Relaxed structures from a DFT study of HMe-amd adsorbed on Al/Ni-terminated NiAl(110)

They can include metastable forms and reference structures, such as a clean host or a free molecule. Learned potentials proposed many of the starting structures, and made any amorphous part.

A slab (Al32C4H10N2Ni32), relaxed in rev-vdW-DF2 with the first 32 atoms held:
80
Lattice="9.9787 0 0 -3.3262 9.408 0 0 0 25" pbc="T T F"
Ni 0 0 6
Al 2.495 0 6
Ni 4.989 0 6
Al 7.484 0 6
Al -0.832 2.352 6
Ni 1.663 2.352 6
Al 4.158 2.352 6
Ni 6.652 2.352 6
Ni -1.663 4.704 6
Al 0.832 4.704 6
Ni 3.326 4.704 6
Al 5.821 4.704 6
Al -2.495 7.056 6
Ni 0 7.056 6
Al 2.495 7.056 6
Ni 4.989 7.056 6
Al 0.832 1.176 8.037
Ni 3.326 1.176 8.037
Al 5.821 1.176 8.037
Ni 8.316 1.176 8.037
Ni 0 3.528 8.037
Al 2.495 3.528 8.037
Ni 4.989 3.528 8.037
Al 7.484 3.528 8.037
Al -0.832 5.88 8.037
Ni 1.663 5.88 8.037
Al 4.158 5.88 8.037
Ni 6.653 5.88 8.037
Ni -1.663 8.232 8.037
Al 0.832 8.232 8.037
Ni 3.326 8.232 8.037
Al 5.821 8.232 8.037
Ni 0.018 -0.001 10.021
Ni 1.66 2.323 10.014
Al 9.145 2.346 10.03
Al 4.157 2.354 10.026
Ni 6.661 2.387 9.998
Al 0.818 4.676 10.033
Al 5.819 4.726 10.043
Ni 8.303 4.702 10.014
Al -2.495 7.059 10.041
Al -0.83 9.393 10.046
Al 7.492 0.018 10.052
Ni 3.323 4.726 10.076
Ni 0.034 7.047 10.092
Al 2.493 7.055 10.149
Ni 4.956 7.066 10.098
Ni 1.655 9.384 10.076
Ni 3.337 1.167 11.946
Ni 4.983 3.554 11.935
Ni 8.343 1.236 11.978
Ni -0.042 3.462 11.963
Ni 6.656 5.896 11.969
Ni -1.66 8.214 11.979
Ni 3.406 8.379 12.047
Al 5.838 1.272 12.061
Al 2.481 3.46 12.094
Ni 1.609 5.712 12.053
Al -0.856 5.846 12.119
Al 5.845 8.268 12.146
Al 0.847 1.157 12.174
Al 7.469 3.553 12.173
Al 4.165 5.882 12.249
Al 0.808 8.248 12.226
N 2.101 7.934 13.622
C 2.117 6.478 13.857
N 3.585 6.11 14.169
H 5.49 0.428 14.532
H 4.036 6.944 14.573
H 3.343 4.07 14.682
H 0.193 6.465 14.823
C 2.21 8.777 14.829
H 1.093 4.956 15.038
C 1.197 6.049 14.998
H 4.919 4.775 15.093
C 3.837 4.97 15.076
H 3.171 8.635 15.359
H 1.385 8.594 15.537
H 1.539 6.402 15.989
H 3.474 5.168 16.094

A slab (Al32C4H10N2Ni32), relaxed in rev-vdW-DF2 with the first 32 atoms held:
80
Lattice="9.9787 0 0 -3.3262 9.408 0 0 0 25" pbc="T T F"
Ni 0 0 6
Al 2.495 0 6
Ni 4.989 0 6
Al 7.484 0 6
Al -0.832 2.352 6
Ni 1.663 2.352 6
Al 4.158 2.352 6
Ni 6.652 2.352 6
Ni -1.663 4.704 6
Al 0.832 4.704 6
Ni 3.326 4.704 6
Al 5.821 4.704 6
Al -2.495 7.056 6
Ni 0 7.056 6
Al 2.495 7.056 6
Ni 4.989 7.056 6
Al 0.832 1.176 8.037
Ni 3.326 1.176 8.037
Al 5.821 1.176 8.037
Ni 8.316 1.176 8.037
Ni 0 3.528 8.037
Al 2.495 3.528 8.037
Ni 4.989 3.528 8.037
Al 7.484 3.528 8.037
Al -0.832 5.88 8.037
Ni 1.663 5.88 8.037
Al 4.158 5.88 8.037
Ni 6.653 5.88 8.037
Ni -1.663 8.232 8.037
Al 0.832 8.232 8.037
Ni 3.326 8.232 8.037
Al 5.821 8.232 8.037
Ni 4.983 0 10.03
Ni 6.651 2.349 10.018
Al -0.828 2.356 10.046
Ni 1.665 2.355 10.023
Ni -1.661 4.705 10.021
Ni 3.325 4.706 10.027
Al 5.818 4.704 10.05
Ni 0.005 7.059 10.027
Al 4.149 9.399 10.049
Al 2.49 0.001 10.055
Al 4.157 2.352 10.06
Al 0.831 4.707 10.06
Al -2.492 7.06 10.059
Al 2.498 7.058 10.061
Ni 5.006 7.074 10.058
Ni 6.632 9.388 10.055
Ni 8.311 1.152 11.945
Ni 3.329 1.174 11.984
Ni -0.006 3.527 11.981
Ni 4.989 3.533 11.979
Ni 1.66 5.885 11.986
Ni 6.646 5.893 11.962
Ni -1.675 8.229 11.976
Ni 3.346 8.245 11.985
Al 0.839 1.179 12.114
Al 7.481 3.523 12.123
Al -0.836 5.882 12.148
Al 4.147 5.884 12.129
Al 5.827 1.179 12.156
Al 2.492 3.529 12.157
Al 0.832 8.232 12.154
Al 5.821 8.245 12.57
H 8.619 1.078 14.075
H 6.289 6.102 14.313
N 5.985 8.158 14.592
N 8.935 0.984 15.062
H -1.058 3.044 15.072
C 6.298 6.834 15.137
C 5.984 9.166 15.451
H 7.302 6.796 15.592
C 9.098 2.229 15.789
H 5.548 6.51 15.879
H 0.142 2.349 16.179
H 8.377 2.326 16.617
H -2.512 8.675 16.921
C 6.409 8.979 16.881
H 5.824 8.178 17.351
H 9.611 0.485 17.468

A slab (Al32C4H10N2Ni32), relaxed in rev-vdW-DF2 with the first 32 atoms held:
80
Lattice="9.9787 0 0 -3.3262 9.408 0 0 0 25" pbc="T T F"
Ni 0 0 6
Al 2.495 0 6
Ni 4.989 0 6
Al 7.484 0 6
Al -0.832 2.352 6
Ni 1.663 2.352 6
Al 4.158 2.352 6
Ni 6.652 2.352 6
Ni -1.663 4.704 6
Al 0.832 4.704 6
Ni 3.326 4.704 6
Al 5.821 4.704 6
Al -2.495 7.056 6
Ni 0 7.056 6
Al 2.495 7.056 6
Ni 4.989 7.056 6
Al 0.832 1.176 8.037
Ni 3.326 1.176 8.037
Al 5.821 1.176 8.037
Ni 8.316 1.176 8.037
Ni 0 3.528 8.037
Al 2.495 3.528 8.037
Ni 4.989 3.528 8.037
Al 7.484 3.528 8.037
Al -0.832 5.88 8.037
Ni 1.663 5.88 8.037
Al 4.158 5.88 8.037
Ni 6.653 5.88 8.037
Ni -1.663 8.232 8.037
Al 0.832 8.232 8.037
Ni 3.326 8.232 8.037
Al 5.821 8.232 8.037
Ni 1.662 2.348 10.029
Al -0.828 2.352 10.049
Ni 6.651 2.351 10.021
Ni -1.661 4.706 10.017
Ni 3.327 4.704 10.028
Al 5.817 4.703 10.049
Al -2.487 7.064 10.047
Ni 0.009 7.056 10.025
Ni 1.655 9.405 10.023
Al 4.157 2.35 10.061
Al 0.834 4.702 10.061
Al 2.501 7.055 10.054
Ni 5.01 7.076 10.058
Al -0.837 9.406 10.059
Al 4.155 9.405 10.058
Ni 6.636 9.389 10.06
Ni 3.323 1.169 11.985
Ni 8.317 1.171 11.961
Ni -0.002 3.519 11.981
Ni 4.993 3.532 11.982
Ni 1.67 5.885 11.983
Ni 6.662 5.912 11.95
Ni -1.681 8.216 11.982
Ni 3.335 8.234 11.972
Al 0.836 1.171 12.142
Al 5.818 1.175 12.139
Al 7.483 3.535 12.12
Al -0.824 5.875 12.135
Al 4.161 5.88 12.135
Al 2.496 3.527 12.155
Al 0.831 8.231 12.153
Al 5.819 8.235 12.56
H 7 6.292 14.085
H 8.361 0.888 14.338
N 5.67 8.316 14.582
C 8.356 0.111 15.12
N 6.681 6.296 15.075
H 7.542 4.429 15.194
C 5.947 7.352 15.449
H 3.975 9.344 15.393
C 6.915 5.077 15.823
H 8.9 0.508 15.993
H 5.982 4.532 16.039
H 7.456 5.268 16.762
C 5.458 7.41 16.869
H 4.392 7.673 16.891
H 5.597 6.458 17.388
H 5.998 8.19 17.428

A slab (Al32C4H10N2Ni32), relaxed in rev-vdW-DF2 with the first 32 atoms held:
80
Lattice="9.9787 0 0 -3.3262 9.408 0 0 0 25" pbc="T T F"
Ni 0 0 6
Al 2.495 0 6
Ni 4.989 0 6
Al 7.484 0 6
Al -0.832 2.352 6
Ni 1.663 2.352 6
Al 4.158 2.352 6
Ni 6.652 2.352 6
Ni -1.663 4.704 6
Al 0.832 4.704 6
Ni 3.326 4.704 6
Al 5.821 4.704 6
Al -2.495 7.056 6
Ni 0 7.056 6
Al 2.495 7.056 6
Ni 4.989 7.056 6
Al 0.832 1.176 8.037
Ni 3.326 1.176 8.037
Al 5.821 1.176 8.037
Ni 8.316 1.176 8.037
Ni 0 3.528 8.037
Al 2.495 3.528 8.037
Ni 4.989 3.528 8.037
Al 7.484 3.528 8.037
Al -0.832 5.88 8.037
Ni 1.663 5.88 8.037
Al 4.158 5.88 8.037
Ni 6.653 5.88 8.037
Ni -1.663 8.232 8.037
Al 0.832 8.232 8.037
Ni 3.326 8.232 8.037
Al 5.821 8.232 8.037
Al 4.173 2.328 10.038
Ni 6.649 2.352 10.019
Ni -1.652 4.715 10.026
Al 5.828 4.724 10.02
Ni 0.019 7.044 10.044
Al -2.498 7.08 10.044
Ni 4.994 7.077 10.023
Al -0.832 9.397 10.029
Ni 1.662 9.375 10.032
Al 4.143 9.398 10.034
Ni -0.001 0.031 10.058
Al -0.835 2.361 10.07
Ni 1.654 2.358 10.139
Al 0.842 4.699 10.069
Ni 3.317 4.678 10.063
Al 2.485 7.022 10.112
Ni 3.338 1.107 11.937
Ni 8.25 1.137 11.942
Ni 5.044 3.555 11.925
Ni -0.192 3.67 12.017
Ni 6.633 5.91 11.962
Ni -1.666 8.282 11.978
Ni 3.345 8.255 11.994
Al 7.432 3.535 12.128
Ni 1.607 5.786 12.122
Al 4.184 5.917 12.087
Al -0.912 5.972 12.11
Al 0.828 1.216 12.244
Al 5.798 1.179 12.163
Al 2.666 3.457 12.155
Al 0.849 8.196 12.185
Al 5.828 8.254 12.175
N 1.807 4.208 13.676
C 0.509 3.565 13.864
N 0.652 2.04 14.113
H -0.306 1.738 14.352
H 3.517 5.027 14.588
H 2.61 1.801 14.873
C 2.495 4.731 14.873
H -0.429 5.246 14.869
H 8.653 3.724 15.02
C -0.316 4.159 15.002
H 1.488 0.477 15.244
C 1.579 1.571 15.174
H 1.987 5.62 15.277
H 2.578 3.976 15.672
H 0.148 3.993 15.992
H 1.354 2.023 16.151

A slab (Al32C4H10N2Ni32), relaxed in rev-vdW-DF2 with the first 32 atoms held:
80
Lattice="9.9787 0 0 -3.3262 9.408 0 0 0 25" pbc="T T F"
Ni 0 0 6
Al 2.495 0 6
Ni 4.989 0 6
Al 7.484 0 6
Al -0.832 2.352 6
Ni 1.663 2.352 6
Al 4.158 2.352 6
Ni 6.652 2.352 6
Ni -1.663 4.704 6
Al 0.832 4.704 6
Ni 3.326 4.704 6
Al 5.821 4.704 6
Al -2.495 7.056 6
Ni 0 7.056 6
Al 2.495 7.056 6
Ni 4.989 7.056 6
Al 0.832 1.176 8.037
Ni 3.326 1.176 8.037
Al 5.821 1.176 8.037
Ni 8.316 1.176 8.037
Ni 0 3.528 8.037
Al 2.495 3.528 8.037
Ni 4.989 3.528 8.037
Al 7.484 3.528 8.037
Al -0.832 5.88 8.037
Ni 1.663 5.88 8.037
Al 4.158 5.88 8.037
Ni 6.653 5.88 8.037
Ni -1.663 8.232 8.037
Al 0.832 8.232 8.037
Ni 3.326 8.232 8.037
Al 5.821 8.232 8.037
Al -0.828 2.352 10.05
Ni 1.665 2.35 10.027
Ni 6.651 2.35 10.021
Ni -1.661 4.707 10.018
Ni 3.325 4.702 10.024
Al 5.817 4.7 10.045
Al -2.485 7.066 10.048
Ni 0.007 7.056 10.029
Ni 1.658 9.405 10.026
Al 4.158 2.349 10.061
Al 0.832 4.704 10.06
Al 2.5 7.055 10.056
Ni 5.01 7.075 10.055
Al -0.835 9.406 10.06
Al 4.155 9.404 10.059
Ni 6.636 9.389 10.058
Ni 6.658 5.904 11.943
Ni 3.329 1.171 11.986
Ni 8.322 1.163 11.962
Ni 0.001 3.523 11.979
Ni 4.996 3.53 11.982
Ni 1.662 5.882 11.984
Ni -1.682 8.219 11.985
Ni 3.339 8.235 11.976
Al 0.842 1.172 12.131
Al 5.824 1.174 12.147
Al 7.488 3.533 12.122
Al 4.152 5.877 12.118
Al 2.498 3.526 12.157
Al -0.836 5.877 12.155
Al 0.831 8.231 12.154
Al 5.821 8.219 12.569
H 6.423 5.999 14.068
H 8.618 0.942 14.307
N 5.671 8.307 14.592
C 8.646 0.214 15.135
H 6.268 4.036 15.105
N 6.136 6.091 15.066
C 5.733 7.306 15.458
H 7.648 0.219 15.604
C 6.064 4.851 15.815
H 9.394 0.569 15.865
H 5.062 4.68 16.236
H 6.813 4.808 16.621
C 5.348 7.491 16.898
H 4.287 7.776 16.971
H 5.932 8.307 17.347
H 5.509 6.584 17.486
